Relaxed structures: Pnma NaMgF3(010) on I-4 ZnAl2Se4(100)

2 cells of NaMgF3(010) on 1 of ZnAl2Se4(100), with [100] along [010]; the film is strained by +3.0% and +1.8% in the plane and −1.2% along its normal. The learned potential PET-MAD placed the film on the substrate, for up to three pairs of terminations. DFT then relaxed up to 6 Å on each side of the interface, with the rest of the substrate held and the rest of the film rigid, and the same atoms of each slab alone.

The interface (14 Al, 60 F, 20 Mg, 20 Na, 28 Se and 7 Zn atoms), relaxed in r2SCAN+rVV10:
149
Lattice="5.5429 0 0 0 10.8518 0 0 0 53.76" pbc="T T F"
Se 1.463 1.282 7.209
Se 4.113 4.137 7.32
Al 2.74 2.65 8.552
Zn 0.349 0.457 9.041
Al 5.171 4.981 9.141
Se 4.135 6.881 10.097
Se 4.095 1.47 10.248
Se 1.417 3.954 10.215
Se 1.454 9.416 10.151
Zn 2.758 5.45 11.598
Al 0.011 8.152 11.579
Al 2.786 10.835 11.566
Se 1.373 1.414 12.896
Se 4.231 3.991 12.948
Se 1.403 6.86 13.039
Se 4.083 9.417 12.983
Zn 0 0 14.351
Al 2.771 2.713 14.351
Al 0 5.426 14.351
Se 4.14 6.86 15.663
Se 1.46 9.417 15.719
Se 4.175 1.435 15.811
Se 1.312 3.991 15.755
Al 2.771 0 17.123
Zn 2.771 5.426 17.123
Al 0 8.139 17.123
Se 1.368 1.435 18.434
Se 4.231 3.991 18.491
Se 4.083 9.417 18.526
Se 1.403 6.86 18.582
Zn 0 0 19.894
Al 2.771 2.713 19.894
Al 0 5.426 19.894
Se 4.138 6.887 21.179
Se 1.45 9.407 21.248
Se 1.31 4.006 21.303
Se 4.167 1.411 21.354
Zn 2.778 5.487 22.623
Al 5.523 8.16 22.659
Al 2.748 10.827 22.672
Se 1.443 1.461 23.999
Se 4.093 3.959 24
Se 1.399 6.9 24.145
Se 4.075 9.407 24.098
Al 0.347 4.983 25.039
Zn 5.211 0.429 25.216
Al 2.791 2.665 25.684
Se 1.338 4.093 26.87
Se 4.032 1.247 27.026
F 2.257 2.78 29.322
F 5.002 4.591 29.308
F 2.254 8.151 29.292
F 5.042 9.911 29.297
Na 0.004 2.426 29.445
Na 2.805 10.308 29.427
Na 2.798 4.934 29.527
Na 0.034 7.788 29.522
F 1.365 0.642 30.802
F 4.133 1.213 30.805
F 1.344 6.088 30.834
F 4.118 6.64 30.843
Mg 5.249 10.439 31.143
Mg 2.474 2.268 31.161
Mg 5.242 5.012 31.176
Mg 2.474 7.715 31.164
F 3.598 9.336 31.548
F 0.823 3.386 31.553
F 3.598 3.902 31.567
F 0.828 8.809 31.558
F 5.408 0.095 33.047
F 2.637 1.761 33.053
Na 4.947 2.344 33.055
Na 2.175 4.943 33.067
F 5.409 5.528 33.06
F 2.636 7.197 33.056
Na 4.944 7.781 33.062
Na 2.173 10.362 33.054
F 0.829 3.395 34.559
F 3.6 3.896 34.565
F 0.829 8.821 34.559
F 3.6 9.322 34.565
Mg 2.459 2.288 34.933
Mg 5.231 5.002 34.933
Mg 2.459 7.714 34.933
Mg 5.231 10.428 34.933
F 1.318 0.681 35.302
F 4.089 1.182 35.306
F 1.318 6.107 35.302
F 4.089 6.608 35.306
Na 5.524 2.219 36.8
F 2.282 2.814 36.799
F 5.066 4.47 36.799
Na 2.746 5.065 36.799
Na 5.524 7.645 36.8
F 2.282 8.24 36.799
F 5.066 9.896 36.799
Na 2.746 10.49 36.799
F 1.318 0.681 38.296
F 4.088 1.183 38.292
F 1.318 6.107 38.296
F 4.088 6.609 38.292
Mg 2.458 2.289 38.665
Mg 5.229 5.003 38.665
Mg 2.458 7.715 38.665
Mg 5.229 10.429 38.665
F 0.829 3.395 39.038
F 3.599 3.897 39.033
F 0.829 8.821 39.038
F 3.599 9.323 39.033
F 5.397 0.109 40.531
F 2.635 1.762 40.531
Na 4.936 2.358 40.53
Na 2.17 4.938 40.531
F 5.397 5.535 40.531
F 2.635 7.188 40.531
Na 4.936 7.784 40.53
Na 2.17 10.364 40.531
F 0.843 3.419 42.019
F 3.615 3.877 42.019
F 0.843 8.845 42.019
F 3.615 9.303 42.019
Mg 2.447 2.291 42.402
Mg 5.219 5.005 42.401
Mg 2.447 7.717 42.402
Mg 5.219 10.431 42.401
F 1.292 0.703 42.81
F 4.063 1.167 42.814
F 1.292 6.128 42.81
F 4.063 6.593 42.814
F 2.303 2.819 44.274
F 5.076 4.479 44.276
F 2.303 8.245 44.274
F 5.076 9.905 44.276
Na 5.459 2.205 44.38
Na 2.687 5.096 44.381
Na 5.459 7.631 44.38
Na 2.687 10.521 44.381
F 1.167 0.838 45.937
F 3.938 1.036 45.94
F 1.167 6.264 45.937
F 3.938 6.461 45.94
Mg 2.468 2.368 46.138
Mg 5.239 4.932 46.138
Mg 2.468 7.794 46.138
Mg 5.239 10.358 46.138
F 0.958 3.526 46.554
F 3.729 3.775 46.554
F 0.958 8.952 46.554
F 3.729 9.201 46.554

The strained slab of Pnma NaMgF3(010) alone (60 F, 20 Mg and 20 Na atoms), relaxed in r2SCAN+rVV10:
100
Lattice="5.5429 0 0 0 10.8518 0 0 0 30.72" pbc="T T F"
F 2.225 2.747 6.736
F 4.996 4.538 6.736
F 2.225 8.173 6.737
F 4.996 9.962 6.737
Na 5.542 2.4 6.926
Na 2.769 4.885 6.929
Na 5.542 7.825 6.927
Na 2.771 10.311 6.928
F 1.329 0.648 8.249
F 4.101 1.209 8.249
F 1.328 6.075 8.25
F 4.1 6.635 8.25
Mg 2.45 2.273 8.594
Mg 5.221 5.01 8.594
Mg 2.449 7.7 8.595
Mg 5.221 10.436 8.595
F 0.8 3.381 8.988
F 3.572 3.903 8.989
F 0.801 8.807 8.989
F 3.573 9.328 8.99
F 5.388 0.096 10.486
F 2.618 1.762 10.486
Na 4.924 2.347 10.503
Na 2.152 4.935 10.506
F 5.388 5.52 10.486
F 2.618 7.187 10.486
Na 4.925 7.771 10.499
Na 2.153 10.361 10.506
F 0.813 3.39 11.992
F 3.584 3.892 11.998
F 0.813 8.816 11.992
F 3.584 9.318 11.998
Mg 2.443 2.283 12.366
Mg 5.215 4.997 12.366
Mg 2.443 7.709 12.366
Mg 5.215 10.423 12.366
F 1.302 0.676 12.735
F 4.073 1.178 12.739
F 1.302 6.102 12.735
F 4.073 6.604 12.739
Na 5.508 2.215 14.233
F 2.266 2.81 14.232
F 5.05 4.466 14.232
Na 2.73 5.06 14.232
Na 5.508 7.641 14.233
F 2.266 8.236 14.232
F 5.05 9.892 14.232
Na 2.73 10.486 14.232
F 1.302 0.676 15.729
F 4.072 1.178 15.725
F 1.302 6.102 15.729
F 4.072 6.604 15.725
Mg 2.442 2.284 16.098
Mg 5.213 4.998 16.098
Mg 2.442 7.71 16.098
Mg 5.213 10.424 16.098
F 0.813 3.391 16.471
F 3.583 3.893 16.466
F 0.813 8.816 16.471
F 3.583 9.318 16.466
F 5.381 0.105 17.964
F 2.619 1.758 17.964
Na 4.919 2.353 17.963
Na 2.153 4.933 17.964
F 5.381 5.531 17.964
F 2.619 7.183 17.964
Na 4.919 7.779 17.963
Na 2.153 10.359 17.964
F 0.827 3.414 19.452
F 3.599 3.873 19.452
F 0.827 8.84 19.452
F 3.599 9.299 19.452
Mg 2.431 2.287 19.835
Mg 5.203 5.001 19.834
Mg 2.431 7.713 19.835
Mg 5.203 10.427 19.834
F 1.276 0.698 20.243
F 4.047 1.163 20.247
F 1.276 6.124 20.243
F 4.047 6.589 20.247
F 2.287 2.814 21.707
F 5.06 4.474 21.709
F 2.287 8.24 21.707
F 5.06 9.9 21.709
Na 5.442 2.2 21.814
Na 2.671 5.091 21.814
Na 5.442 7.626 21.814
Na 2.671 10.517 21.814
F 1.151 0.833 23.369
F 3.922 1.031 23.373
F 1.151 6.259 23.369
F 3.922 6.457 23.373
Mg 2.452 2.363 23.571
Mg 5.222 4.928 23.571
Mg 2.452 7.789 23.571
Mg 5.222 10.353 23.571
F 0.942 3.522 23.987
F 3.713 3.77 23.987
F 0.942 8.948 23.987
F 3.713 9.196 23.987

The interface (14 Al, 60 F, 20 Mg, 20 Na, 28 Se and 7 Zn atoms), relaxed in r2SCAN+rVV10:
149
Lattice="5.5429 0 0 0 10.8518 0 0 0 53.76" pbc="T T F"
Se 1.463 1.282 7.178
Se 4.113 4.137 7.29
Al 2.74 2.65 8.521
Zn 0.349 0.457 9.01
Al 5.171 4.981 9.111
Se 4.135 6.881 10.067
Se 1.454 9.416 10.12
Se 4.095 1.47 10.217
Se 1.417 3.954 10.184
Al 0.011 8.152 11.549
Al 2.786 10.835 11.535
Zn 2.758 5.45 11.568
Se 1.373 1.414 12.865
Se 4.231 3.991 12.917
Se 1.403 6.86 13.009
Se 4.083 9.417 12.952
Zn 0 0 14.32
Al 2.771 2.713 14.32
Al 0 5.426 14.32
Se 4.14 6.86 15.632
Se 1.312 3.991 15.724
Se 1.46 9.417 15.689
Se 4.175 1.435 15.78
Al 2.771 0 17.092
Zn 2.771 5.426 17.092
Al 0 8.139 17.092
Se 1.368 1.435 18.404
Se 4.231 3.991 18.46
Se 4.083 9.417 18.495
Se 1.403 6.86 18.552
Zn 0 0 19.863
Al 2.771 2.713 19.863
Al 0 5.426 19.863
Se 4.137 6.88 21.149
Se 1.453 9.403 21.209
Se 4.169 1.411 21.319
Se 1.309 4.005 21.269
Zn 2.775 5.481 22.596
Al 5.525 8.157 22.624
Al 2.754 10.819 22.635
Se 1.442 1.472 23.934
Se 4.091 3.954 23.972
Se 1.399 6.896 24.114
Se 4.084 9.405 24.058
Al 0.34 4.985 25.012
Zn 5.245 0.428 25.174
Al 2.797 2.634 25.649
Se 1.315 4.037 26.818
Se 3.951 1.119 26.953
F 2.84 8.556 29.326
F 0.07 8.832 29.263
F 2.796 3.114 29.383
F 0.021 3.444 29.519
Mg 4.342 1.958 29.755
Mg 1.591 4.584 29.795
Mg 4.368 7.437 29.776
Mg 1.581 9.959 29.773
F 3.048 0.421 30.041
F 0.293 0.646 29.98
F 3.093 5.882 29.974
F 0.315 6.127 29.977
Na 1.771 1.843 31.496
Na 4.567 4.671 31.504
F 4.163 2.4 31.632
F 1.465 4.127 31.648
Na 1.822 7.233 31.565
F 4.198 7.898 31.628
F 1.389 9.485 31.626
Na 4.568 10.174 31.562
F 3.177 0.305 33.114
F 0.405 0.78 33.079
F 3.193 5.752 33.087
F 0.417 6.222 33.097
Mg 4.326 1.906 33.508
Mg 1.57 4.627 33.516
Mg 4.342 7.339 33.505
Mg 1.56 10.043 33.504
F 2.732 3.04 33.902
F 5.501 3.496 33.871
F 2.721 8.45 33.878
F 5.495 8.928 33.896
F 4.527 1.381 35.38
Na 1.285 1.977 35.379
Na 4.062 4.556 35.38
F 1.746 5.154 35.38
F 4.527 6.807 35.38
Na 1.285 7.403 35.379
Na 4.062 9.982 35.38
F 1.746 10.58 35.38
F 2.721 3.014 36.872
F 5.492 3.515 36.877
F 2.721 8.44 36.872
F 5.492 8.941 36.877
Mg 4.351 1.906 37.245
Mg 1.58 4.62 37.246
Mg 4.351 7.332 37.245
Mg 1.58 10.046 37.246
F 3.211 0.299 37.614
F 0.439 0.801 37.618
F 3.211 5.725 37.614
F 0.439 6.227 37.618
Na 1.873 1.838 39.112
F 4.174 2.433 39.111
F 1.415 4.089 39.111
Na 4.638 4.683 39.111
Na 1.873 7.264 39.112
F 4.174 7.859 39.111
F 1.415 9.515 39.111
Na 4.638 10.109 39.111
F 3.21 0.3 40.608
F 0.438 0.802 40.605
F 3.21 5.726 40.608
F 0.438 6.228 40.605
Mg 4.35 1.908 40.977
Mg 1.578 4.621 40.977
Mg 4.35 7.334 40.977
Mg 1.578 10.047 40.977
F 5.491 3.516 41.345
F 5.491 8.942 41.345
F 2.721 3.014 41.351
F 2.721 8.44 41.351
Na 1.285 1.977 42.834
Na 4.059 4.555 42.828
Na 1.285 7.403 42.834
Na 4.059 9.981 42.828
F 4.523 1.382 42.857
F 1.751 5.151 42.856
F 4.523 6.808 42.857
F 1.751 10.577 42.856
F 5.487 3.521 44.349
F 5.487 8.947 44.349
F 2.715 3.011 44.351
F 2.715 8.437 44.351
Mg 4.359 1.896 44.745
Mg 1.589 4.637 44.744
Mg 4.359 7.322 44.745
Mg 1.589 10.063 44.744
F 3.222 0.287 45.107
F 0.451 0.82 45.106
F 3.222 5.713 45.107
F 0.451 6.246 45.106
Na 1.912 2.02 46.405
Na 4.682 4.515 46.402
Na 1.912 7.446 46.405
Na 4.682 9.941 46.402
F 4.143 2.371 46.605
F 1.371 4.164 46.605
F 4.143 7.797 46.605
F 1.371 9.59 46.605

The strained slab of Pnma NaMgF3(010) alone (60 F, 20 Mg and 20 Na atoms), relaxed in r2SCAN+rVV10:
100
Lattice="5.5429 0 0 0 10.8518 0 0 0 30.72" pbc="T T F"
F 2.827 3.124 6.745
F 0.055 3.39 6.746
F 2.827 8.55 6.745
F 0.055 8.816 6.746
Mg 4.343 1.976 7.151
Mg 1.572 4.538 7.151
Mg 4.343 7.402 7.151
Mg 1.572 9.963 7.151
F 3.048 0.441 7.364
F 0.276 0.646 7.364
F 3.048 5.867 7.364
F 0.276 6.072 7.364
Na 1.783 1.812 8.901
Na 4.553 4.702 8.899
Na 1.783 7.237 8.901
Na 4.553 10.128 8.899
F 4.178 2.429 9.014
F 1.408 4.083 9.014
F 4.178 7.855 9.014
F 1.408 9.509 9.014
F 3.17 0.308 10.474
F 0.398 0.777 10.471
F 3.17 5.734 10.474
F 0.398 6.203 10.471
Mg 4.322 1.9 10.886
Mg 1.551 4.612 10.886
Mg 4.322 7.326 10.886
Mg 1.551 10.038 10.886
F 2.717 3.025 11.272
F 5.489 3.486 11.271
F 2.717 8.451 11.272
F 5.489 8.912 11.271
F 4.513 1.37 12.759
Na 1.27 1.966 12.759
Na 4.047 4.545 12.759
F 1.731 5.143 12.759
F 4.513 6.796 12.759
Na 1.27 7.392 12.759
Na 4.047 9.971 12.759
F 1.731 10.569 12.759
F 2.706 3.003 14.251
F 5.477 3.504 14.257
F 2.706 8.428 14.251
F 5.477 8.93 14.257
Mg 4.336 1.895 14.625
Mg 1.565 4.609 14.625
Mg 4.336 7.321 14.625
Mg 1.565 10.035 14.625
F 3.196 0.288 14.994
F 0.423 0.79 14.998
F 3.196 5.714 14.994
F 0.423 6.216 14.998
Na 1.859 1.827 16.491
F 4.159 2.422 16.49
F 1.4 4.078 16.491
Na 4.623 4.672 16.49
Na 1.859 7.253 16.491
F 4.159 7.848 16.49
F 1.4 9.504 16.491
Na 4.623 10.098 16.49
F 3.195 0.288 17.988
F 0.422 0.79 17.984
F 3.195 5.714 17.988
F 0.422 6.216 17.984
Mg 4.335 1.896 18.357
Mg 1.563 4.61 18.357
Mg 4.335 7.322 18.357
Mg 1.563 10.036 18.357
F 2.706 3.003 18.73
F 5.476 3.505 18.725
F 2.706 8.428 18.73
F 5.476 8.931 18.725
F 4.508 1.371 20.236
Na 1.27 1.966 20.213
Na 4.044 4.543 20.208
F 1.736 5.14 20.235
F 4.508 6.797 20.236
Na 1.27 7.392 20.213
Na 4.044 9.969 20.208
F 1.736 10.566 20.235
F 2.7 3 21.731
F 5.472 3.51 21.728
F 2.7 8.426 21.731
F 5.472 8.936 21.728
Mg 4.344 1.885 22.124
Mg 1.573 4.626 22.123
Mg 4.344 7.311 22.124
Mg 1.573 10.052 22.123
F 3.207 0.276 22.486
F 0.436 0.809 22.485
F 3.207 5.702 22.486
F 0.436 6.235 22.485
Na 1.897 2.009 23.784
Na 4.667 4.504 23.781
Na 1.897 7.434 23.784
Na 4.667 9.93 23.781
F 4.128 2.36 23.985
F 1.356 4.152 23.985
F 4.128 7.786 23.985
F 1.356 9.578 23.985
